Relaxed structures: InAl3Te4

In InAl3Te4, every Te atom was replaced by S or Se. Each began in the structure of InAl3Te4, and the atoms and the lattice relaxed within its symmetry.

InAl3S4 (P63mc), relaxed in rVV10 (our DFT code):
{"group": "P6_3mc", "cell": {"a": 3.685, "c": 31.819}, "sites": [["Al", "2a", 0, 0, 0.0805], ["Al", "2b", "1/3", "2/3", 0.2441], ["Al", "2b", "1/3", "2/3", 0.3255], ["In", "2a", 0, 0, 0.4957], ["S", "2a", 0, 0, 0.2117], ["S", "2a", 0, 0, 0.3571], ["S", "2b", "1/3", "2/3", 0.112], ["S", "2b", "1/3", "2/3", 0.9536]]}

InAl3S4 (P63mc), relaxed in HSE06+D3(BJ) (our DFT code):
{"group": "P6_3mc", "cell": {"a": 3.595, "c": 31.257}, "sites": [["Al", "2a", 0, 0, 0.0804], ["Al", "2b", "1/3", "2/3", 0.2437], ["Al", "2b", "1/3", "2/3", 0.3257], ["In", "2a", 0, 0, 0.4956], ["S", "2a", 0, 0, 0.2108], ["S", "2a", 0, 0, 0.3579], ["S", "2b", "1/3", "2/3", 0.1126], ["S", "2b", "1/3", "2/3", 0.9534]]}

InAl3S4 (P63mc), relaxed in LDA (CP2K):
{"group": "P6_3mc", "cell": {"a": 3.581, "c": 31.229}, "sites": [["Al", "2a", 0, 0, 0.08], ["Al", "2b", "1/3", "2/3", 0.2439], ["Al", "2b", "1/3", "2/3", 0.3258], ["In", "2a", 0, 0, 0.4957], ["S", "2a", 0, 0, 0.2104], ["S", "2a", 0, 0, 0.3587], ["S", "2b", "1/3", "2/3", 0.1128], ["S", "2b", "1/3", "2/3", 0.9529]]}

InAl3Se4 (P63mc), relaxed in rVV10 (our DFT code):
{"group": "P6_3mc", "cell": {"a": 3.876, "c": 33.011}, "sites": [["Al", "2a", 0, 0, 0.0782], ["Al", "2b", "1/3", "2/3", 0.2459], ["Al", "2b", "1/3", "2/3", 0.3241], ["In", "2a", 0, 0, 0.4967], ["Se", "2a", 0, 0, 0.2114], ["Se", "2a", 0, 0, 0.3581], ["Se", "2b", "1/3", "2/3", 0.1123], ["Se", "2b", "1/3", "2/3", 0.9536]]}

InAl3Se4 (P63mc), relaxed in HSE06+D3(BJ) (our DFT code):
{"group": "P6_3mc", "cell": {"a": 3.764, "c": 32.308}, "sites": [["Al", "2a", 0, 0, 0.0783], ["Al", "2b", "1/3", "2/3", 0.2454], ["Al", "2b", "1/3", "2/3", 0.3244], ["In", "2a", 0, 0, 0.4966], ["Se", "2a", 0, 0, 0.2105], ["Se", "2a", 0, 0, 0.3588], ["Se", "2b", "1/3", "2/3", 0.1128], ["Se", "2b", "1/3", "2/3", 0.9534]]}

InAl3Se4 (P63mc), relaxed in LDA (CP2K):
{"group": "P6_3mc", "cell": {"a": 3.766, "c": 32.588}, "sites": [["Al", "2a", 0, 0, 0.0776], ["Al", "2b", "1/3", "2/3", 0.2459], ["Al", "2b", "1/3", "2/3", 0.3241], ["In", "2a", 0, 0, 0.4969], ["Se", "2a", 0, 0, 0.2109], ["Se", "2a", 0, 0, 0.3587], ["Se", "2b", "1/3", "2/3", 0.1122], ["Se", "2b", "1/3", "2/3", 0.9539]]}

InAl3Se4 (P63mc), held on the lattice of InAl3Te4, relaxed in r2SCAN+D3(BJ) (our DFT code):
{"group": "P6_3mc", "cell": {"a": 4.131, "c": 35.011}, "sites": [["Al", "2a", 0, 0, 0.0661], ["Al", "2b", "1/3", "2/3", 0.2574], ["Al", "2b", "1/3", "2/3", 0.3308], ["In", "2a", 0, 0, 0.4896], ["Se", "2a", 0, 0, 0.2298], ["Se", "2a", 0, 0, 0.3582], ["Se", "2b", "1/3", "2/3", 0.0934], ["Se", "2b", "1/3", "2/3", 0.9549]]}

InAl3Se4 (P63mc), held on the lattice of InAl3Te4, relaxed in rVV10 (our DFT code):
{"group": "P6_3mc", "cell": {"a": 4.201, "c": 34.761}, "sites": [["Al", "2a", 0, 0, 0.0673], ["Al", "2b", "1/3", "2/3", 0.2566], ["Al", "2b", "1/3", "2/3", 0.3313], ["In", "2a", 0, 0, 0.489], ["Se", "2a", 0, 0, 0.228], ["Se", "2a", 0, 0, 0.3597], ["Se", "2b", "1/3", "2/3", 0.0954], ["Se", "2b", "1/3", "2/3", 0.9529]]}

InAl3Se4 (P63mc), held on the lattice of InAl3Te4, relaxed in HSE06+D3(BJ) (our DFT code):
{"group": "P6_3mc", "cell": {"a": 4.075, "c": 33.822}, "sites": [["Al", "2a", 0, 0, 0.0727], ["Al", "2b", "1/3", "2/3", 0.2509], ["Al", "2b", "1/3", "2/3", 0.3266], ["In", "2a", 0, 0, 0.4938], ["Se", "2a", 0, 0, 0.2215], ["Se", "2a", 0, 0, 0.3555], ["Se", "2b", "1/3", "2/3", 0.1018], ["Se", "2b", "1/3", "2/3", 0.9573]]}

InAl3Se4 (P63mc), held on the lattice of InAl3Te4, relaxed in LDA (CP2K):
{"group": "P6_3mc", "cell": {"a": 4.088, "c": 34.272}, "sites": [["Al", "2a", 0, 0, 0.0633], ["Al", "2b", "1/3", "2/3", 0.2601], ["Al", "2b", "1/3", "2/3", 0.3343], ["In", "2a", 0, 0, 0.4861], ["Se", "2a", 0, 0, 0.2313], ["Se", "2a", 0, 0, 0.363], ["Se", "2b", "1/3", "2/3", 0.0917], ["Se", "2b", "1/3", "2/3", 0.9505]]}
